Relaxed structures: Pm-3m Ti3AlN(100) on Pm-3m TbHg(100)

4 cells of Ti3AlN(100) on 5 of TbHg(100), with [001] along [012]; the film is strained by +0.5% and +0.5% in the plane and −0.4% along its normal. The learned potential PET-MAD placed the film on the substrate, for up to three pairs of terminations. DFT then relaxed up to 6 Å on each side of the interface, with the rest of the substrate held and the rest of the film rigid, and the same atoms of each slab alone.

The interface (12 Al, 20 Hg, 12 N, 20 Tb and 36 Ti atoms), relaxed in r2SCAN+rVV10:
100
Lattice="3.6946 7.3893 0 -7.3893 3.6946 0 0 0 38.4" pbc="T T F"
Hg -1.849 1.84 6.521
Hg -5.544 5.535 6.521
Hg -1.849 5.535 6.521
Hg 1.845 5.535 6.521
Hg -1.849 9.229 6.521
Tb -3.695 3.689 8.172
Tb -0.001 3.689 8.172
Tb -3.696 7.384 8.172
Tb -0.001 7.384 8.172
Tb -3.695 11.079 8.172
Hg -1.845 1.853 10.052
Hg -5.54 5.548 10.052
Hg -1.845 5.548 10.052
Hg 1.849 5.548 10.052
Hg -1.845 9.242 10.052
Tb 0 0 11.898
Tb -3.695 3.695 11.898
Tb 0 3.695 11.898
Tb -3.695 7.389 11.898
Tb 0 7.389 11.898
Hg -1.847 1.847 13.746
Hg -5.542 5.542 13.746
Hg -1.847 5.542 13.746
Hg 1.847 5.542 13.746
Hg -1.847 9.237 13.746
Tb 0.049 3.632 15.546
Tb -3.635 3.745 15.545
Tb 3.631 7.34 15.545
Tb -3.695 7.39 15.533
Tb -0.051 7.452 15.544
Hg -1.852 1.846 17.41
Hg -5.601 5.257 17.446
Hg -1.571 5.484 17.439
Hg 1.561 5.6 17.443
Hg -1.796 9.519 17.442
Tb -3.701 7.39 18.869
Tb 0.289 3.363 19.31
Tb -3.364 3.986 19.313
Tb 3.355 7.099 19.314
Tb -0.301 7.72 19.311
Ti 1.891 4.75 21.549
Ti -4.756 5.596 21.548
Ti -1.907 6.333 21.549
Ti -2.65 9.181 21.549
N 0.814 2.906 21.589
N -2.916 4.515 21.59
N 2.899 6.568 21.59
N -0.83 8.178 21.589
Ti 0 1.021 22.072
Ti -3.713 2.674 22.072
Ti -1.03 3.698 22.067
Ti 1.014 7.386 22.067
Al -3.703 7.389 23.606
Ti 1.117 2.862 23.728
Al -5.551 3.694 23.739
Ti -2.869 4.821 23.728
Al -0.009 5.542 23.736
Ti 2.851 6.263 23.729
Ti -1.134 8.222 23.729
Al -1.856 1.847 23.847
Ti 0.039 0.904 25.667
Ti -3.752 2.789 25.667
Ti -0.916 3.738 25.668
Ti 0.898 7.346 25.668
N 0.912 2.777 25.758
N -2.786 4.615 25.758
N 2.768 6.468 25.758
N -0.93 8.306 25.758
Ti 1.872 4.606 25.852
Ti -4.612 5.582 25.851
Ti -1.89 6.478 25.853
Ti -2.795 9.196 25.851
Al -1.857 1.847 27.789
Ti 0.915 2.77 27.808
Al -5.552 3.695 27.789
Ti -2.78 4.618 27.808
Al -0.01 5.542 27.789
Ti 2.762 6.465 27.808
Al -3.705 7.389 27.789
Ti -0.932 8.312 27.808
Ti -0.013 0.921 29.831
Ti -3.707 2.768 29.831
Ti -0.935 3.695 29.835
Ti 1.835 4.615 29.831
Ti -4.63 5.542 29.835
Ti -1.86 6.463 29.831
Ti 0.912 7.389 29.835
Ti -2.783 9.237 29.835
N 0.912 2.767 29.85
N -2.783 4.614 29.85
N 2.759 6.462 29.85
N -0.936 8.309 29.85
Al -1.857 1.848 31.776
Ti 0.911 2.773 31.846
Al -5.552 3.695 31.776
Ti -2.784 4.62 31.846
Al -0.01 5.543 31.776
Ti 2.758 6.468 31.846
Al -3.705 7.39 31.776
Ti -0.936 8.315 31.846

The strained slab of Pm-3m Ti3AlN(100) alone (12 Al, 12 N and 36 Ti atoms), relaxed in r2SCAN+rVV10:
60
Lattice="3.6946 7.3893 0 -7.3893 3.6946 0 0 0 24" pbc="T T F"
N 0.915 2.765 6.855
N -2.78 4.612 6.855
N 2.762 6.459 6.855
N -0.933 8.306 6.855
Ti -0.01 0.918 7.178
Ti -3.705 2.765 7.178
Ti -0.932 3.689 7.178
Ti 1.837 4.612 7.178
Ti -4.627 5.537 7.178
Ti -1.857 6.46 7.178
Ti 0.915 7.384 7.178
Ti -2.78 9.231 7.178
Al -1.857 1.842 9.017
Ti 0.914 2.766 9.038
Al -5.552 3.689 9.017
Ti -2.781 4.614 9.038
Al -0.01 5.536 9.017
Ti 2.761 6.461 9.038
Al -3.704 7.384 9.017
Ti -0.933 8.308 9.038
Ti -0.009 0.919 11.072
Ti -3.704 2.766 11.072
N 0.913 2.767 11.065
Ti -0.934 3.69 11.071
N -2.781 4.614 11.065
Ti 1.838 4.613 11.072
Ti -4.628 5.537 11.071
Ti -1.856 6.461 11.072
N 2.761 6.461 11.065
Ti 0.914 7.385 11.071
N -0.934 8.308 11.065
Ti -2.781 9.232 11.071
Al -1.858 1.843 13.09
Ti 0.915 2.766 13.109
Al -5.552 3.69 13.09
Ti -2.78 4.613 13.109
Al -0.01 5.537 13.09
Ti 2.762 6.46 13.109
Al -3.705 7.385 13.09
Ti -0.932 8.308 13.109
Ti -0.013 0.916 15.132
Ti -3.708 2.764 15.132
Ti -0.936 3.69 15.135
Ti 1.834 4.611 15.132
Ti -4.63 5.537 15.135
Ti -1.86 6.458 15.132
Ti 0.912 7.385 15.135
Ti -2.783 9.232 15.135
N 0.911 2.763 15.151
N -2.783 4.61 15.151
N 2.759 6.457 15.151
N -0.936 8.305 15.151
Al -1.858 1.843 17.076
Ti 0.911 2.768 17.146
Al -5.552 3.691 17.076
Ti -2.784 4.616 17.146
Al -0.01 5.538 17.076
Ti 2.758 6.463 17.146
Al -3.705 7.385 17.076
Ti -0.936 8.31 17.146

The interface (12 Al, 20 Hg, 12 N, 20 Tb and 36 Ti atoms), relaxed in r2SCAN+rVV10:
100
Lattice="3.6946 7.3893 0 -7.3893 3.6946 0 0 0 40.32" pbc="T T F"
Hg -1.849 1.84 7.427
Hg -5.544 5.535 7.427
Hg -1.849 5.535 7.427
Hg 1.845 5.535 7.427
Hg -1.849 9.229 7.427
Tb -3.695 3.689 9.078
Tb -0.001 3.689 9.078
Tb -3.696 7.384 9.078
Tb -0.001 7.384 9.078
Tb -3.695 11.079 9.078
Hg -1.845 1.853 10.958
Hg -5.54 5.548 10.958
Hg -1.845 5.548 10.958
Hg 1.849 5.548 10.958
Hg -1.845 9.242 10.958
Tb 0 0 12.804
Tb -3.695 3.695 12.804
Tb 0 3.695 12.804
Tb -3.695 7.389 12.804
Tb 0 7.389 12.804
Hg -1.847 1.847 14.652
Hg -5.542 5.542 14.652
Hg -1.847 5.542 14.652
Hg 1.847 5.542 14.652
Hg -1.847 9.237 14.652
Tb -0.001 7.387 16.34
Tb -3.677 3.669 16.48
Tb -0.02 3.727 16.479
Tb -3.663 7.406 16.48
Tb 3.668 7.368 16.48
Hg -5.542 5.545 18.102
Hg -1.929 1.738 18.274
Hg 1.732 5.617 18.29
Hg -1.76 5.672 18.315
Hg -1.723 9.144 18.299
Tb 0.027 7.396 20.115
Tb -0.158 3.23 20.176
Tb -6.932 3.532 20.172
Tb -3.541 4.144 20.174
Tb -4.151 7.538 20.178
Al -5.542 5.534 22.306
Ti -1.251 0.945 22.576
Ti -4.657 2.428 22.574
Ti 0.961 4.942 22.574
Ti -2.432 6.409 22.571
Al -1.849 3.678 22.693
Al -3.695 9.228 22.693
Al 0.002 7.379 23.023
Ti 0.027 2.752 24.511
Ti -6.457 3.709 24.512
Ti -3.718 4.614 24.51
Ti -4.624 7.351 24.509
N -0.916 0.919 24.581
N -4.624 2.767 24.58
N 0.931 4.6 24.578
N -2.776 6.447 24.577
Ti -2.759 1.883 24.793
Ti -0.934 5.483 24.793
Ti 1.897 6.442 24.794
Ti -1.894 8.313 24.791
Al -5.54 5.531 26.624
Ti -0.802 0.949 26.653
Ti -4.654 2.88 26.653
Al -1.846 3.683 26.687
Ti 0.962 4.486 26.652
Ti -2.89 6.417 26.652
Al 0.001 7.378 26.683
Al -3.693 9.225 26.688
N -0.922 0.912 28.696
Ti -2.77 1.836 28.695
N -4.616 2.76 28.696
Ti 0.002 2.76 28.693
Ti -6.465 3.683 28.695
Ti -3.692 4.607 28.693
N 0.926 4.607 28.696
Ti -0.923 5.531 28.695
N -2.769 6.454 28.696
Ti 1.85 6.454 28.693
Ti -4.617 7.378 28.695
Ti -1.845 8.302 28.693
Ti -0.92 0.914 30.733
Ti -4.615 2.761 30.733
Al -1.843 3.686 30.74
Ti 0.927 4.609 30.733
Al -5.538 5.533 30.74
Ti -2.767 6.456 30.733
Al 0.004 7.381 30.74
Al -3.69 9.228 30.74
Ti -2.765 1.837 32.584
Ti 0.001 2.759 32.586
Ti -6.46 3.684 32.584
Ti -3.693 4.606 32.586
Ti -0.918 5.531 32.584
Ti 1.849 6.453 32.586
Ti -4.613 7.379 32.584
Ti -1.846 8.301 32.586
N -0.919 0.91 32.918
N -4.613 2.757 32.918
N 0.928 4.604 32.918
N -2.766 6.452 32.918

The strained slab of Pm-3m Ti3AlN(100) alone (12 Al, 12 N and 36 Ti atoms), relaxed in r2SCAN+rVV10:
60
Lattice="3.6946 7.3893 0 -7.3893 3.6946 0 0 0 24" pbc="T T F"
Ti -0.923 0.911 6.845
Ti -4.618 2.758 6.845
Ti 0.924 4.605 6.845
Ti -2.77 6.453 6.845
Al -1.846 3.682 6.885
Al -5.541 5.529 6.885
Al 0.001 7.376 6.885
Al -3.694 9.224 6.885
N -0.923 0.911 8.834
N -4.617 2.758 8.834
N 0.925 4.605 8.834
N -2.77 6.453 8.834
Ti -2.77 1.834 8.896
Ti 0.001 2.758 8.896
Ti -6.465 3.682 8.896
Ti -3.694 4.605 8.896
Ti -0.923 5.529 8.896
Ti 1.848 6.453 8.896
Ti -4.617 7.376 8.896
Ti -1.847 8.3 8.896
Ti -0.923 0.911 10.883
Ti -4.618 2.758 10.883
Al -1.846 3.682 10.89
Ti 0.924 4.605 10.883
Al -5.541 5.529 10.89
Ti -2.77 6.453 10.883
Al 0.001 7.376 10.89
Al -3.694 9.223 10.89
N -0.922 0.91 12.925
Ti -2.771 1.834 12.924
N -4.617 2.758 12.925
Ti 0.002 2.758 12.922
Ti -6.465 3.682 12.924
Ti -3.693 4.605 12.922
N 0.925 4.605 12.925
Ti -0.923 5.529 12.924
N -2.77 6.452 12.925
Ti 1.849 6.452 12.922
Ti -4.618 7.376 12.924
Ti -1.845 8.3 12.922
Ti -0.92 0.912 14.962
Ti -4.615 2.76 14.962
Al -1.843 3.684 14.969
Ti 0.927 4.607 14.962
Al -5.538 5.531 14.969
Ti -2.768 6.454 14.962
Al 0.004 7.379 14.969
Al -3.691 9.226 14.969
Ti -2.766 1.835 16.813
Ti 0.001 2.757 16.815
Ti -6.46 3.682 16.813
Ti -3.694 4.604 16.815
Ti -0.918 5.529 16.813
Ti 1.848 6.451 16.815
Ti -4.613 7.377 16.813
Ti -1.846 8.299 16.815
N -0.919 0.908 17.147
N -4.614 2.755 17.147
N 0.928 4.603 17.147
N -2.767 6.45 17.147

The interface (12 Al, 20 Hg, 12 N, 20 Tb and 36 Ti atoms), relaxed in r2SCAN+rVV10:
100
Lattice="3.6946 7.3893 0 -7.3893 3.6946 0 0 0 38.4" pbc="T T F"
Tb -3.693 3.691 6.705
Tb 0.001 3.691 6.705
Tb -3.693 7.385 6.705
Tb 0.001 7.385 6.705
Tb -3.693 11.08 6.705
Hg -1.847 1.851 8.367
Hg -5.542 5.545 8.367
Hg -1.847 5.545 8.367
Hg 1.847 5.545 8.367
Hg -1.847 9.24 8.367
Tb -3.694 3.691 10.344
Tb 0.001 3.691 10.344
Tb -3.694 7.386 10.344
Tb 0.001 7.386 10.344
Tb -3.694 11.081 10.344
Hg -1.847 1.847 12.15
Hg -5.542 5.542 12.15
Hg -1.847 5.542 12.15
Hg 1.847 5.542 12.15
Hg -1.847 9.237 12.15
Tb 0 0 13.998
Tb -3.695 3.695 13.998
Tb 0 3.695 13.998
Tb -3.695 7.389 13.998
Tb 0 7.389 13.998
Hg -1.839 9.244 15.741
Hg -1.893 1.832 15.802
Hg -5.518 5.482 15.777
Hg -1.874 5.57 15.797
Hg 1.895 5.578 15.779
Tb 0.04 3.686 17.424
Tb -3.568 7.382 17.714
Tb 0.011 7.506 17.717
Tb -3.854 3.721 17.756
Tb -3.712 10.925 17.754
Hg -1.475 1.906 19.294
Hg -1.781 5.135 19.328
Hg -5.578 6.034 19.446
Hg -1.843 9.216 19.395
Hg 1.356 5.491 19.453
Al -0.026 3.65 21.202
Ti -6.401 4.237 21.333
Al -3.642 5.522 21.349
Ti -0.916 6.797 21.338
Al 1.893 7.402 21.345
Ti -4.201 8.339 21.322
Ti -3.064 2.738 21.352
Al -1.787 9.221 21.906
Ti 0.951 5.481 23.229
Ti -5.543 6.465 23.232
Ti -0.867 1.867 23.268
N -6.43 4.608 23.331
Ti -1.762 4.584 23.263
N -0.87 6.44 23.337
N -4.583 8.286 23.319
N -2.721 2.761 23.351
Ti -4.534 3.775 23.505
Ti -2.766 7.279 23.498
Ti 0.141 8.253 23.505
Ti -3.741 10.178 23.499
Ti -2.608 2.784 25.406
Al 0.048 3.677 25.383
Ti -6.446 4.722 25.399
Al -3.65 5.528 25.443
Ti -0.842 6.328 25.4
Al 1.895 7.368 25.442
Ti -4.695 8.263 25.392
Al -1.804 9.217 25.397
Ti -0.878 1.83 27.443
N -2.724 2.753 27.444
Ti -4.572 3.677 27.443
N -6.419 4.601 27.444
Ti -1.8 4.601 27.441
Ti 0.969 5.524 27.443
Ti -5.495 6.448 27.441
N -0.877 6.448 27.444
Ti -2.725 7.372 27.443
N -4.572 8.295 27.444
Ti 0.047 8.296 27.441
Ti -3.647 10.143 27.441
Ti -2.722 2.755 29.481
Al 0.049 3.68 29.488
Ti -6.417 4.603 29.481
Al -3.645 5.527 29.488
Ti -0.875 6.45 29.481
Al 1.897 7.374 29.488
Ti -4.57 8.297 29.481
Al -1.798 9.222 29.488
Ti -0.873 1.83 31.332
Ti -4.568 3.678 31.332
Ti -1.801 4.6 31.334
Ti 0.974 5.525 31.332
Ti -5.496 6.447 31.334
Ti -2.72 7.372 31.332
Ti 0.046 8.294 31.334
Ti -3.648 10.142 31.334
N -2.721 2.751 31.666
N -6.416 4.598 31.666
N -0.874 6.446 31.666
N -4.569 8.293 31.666
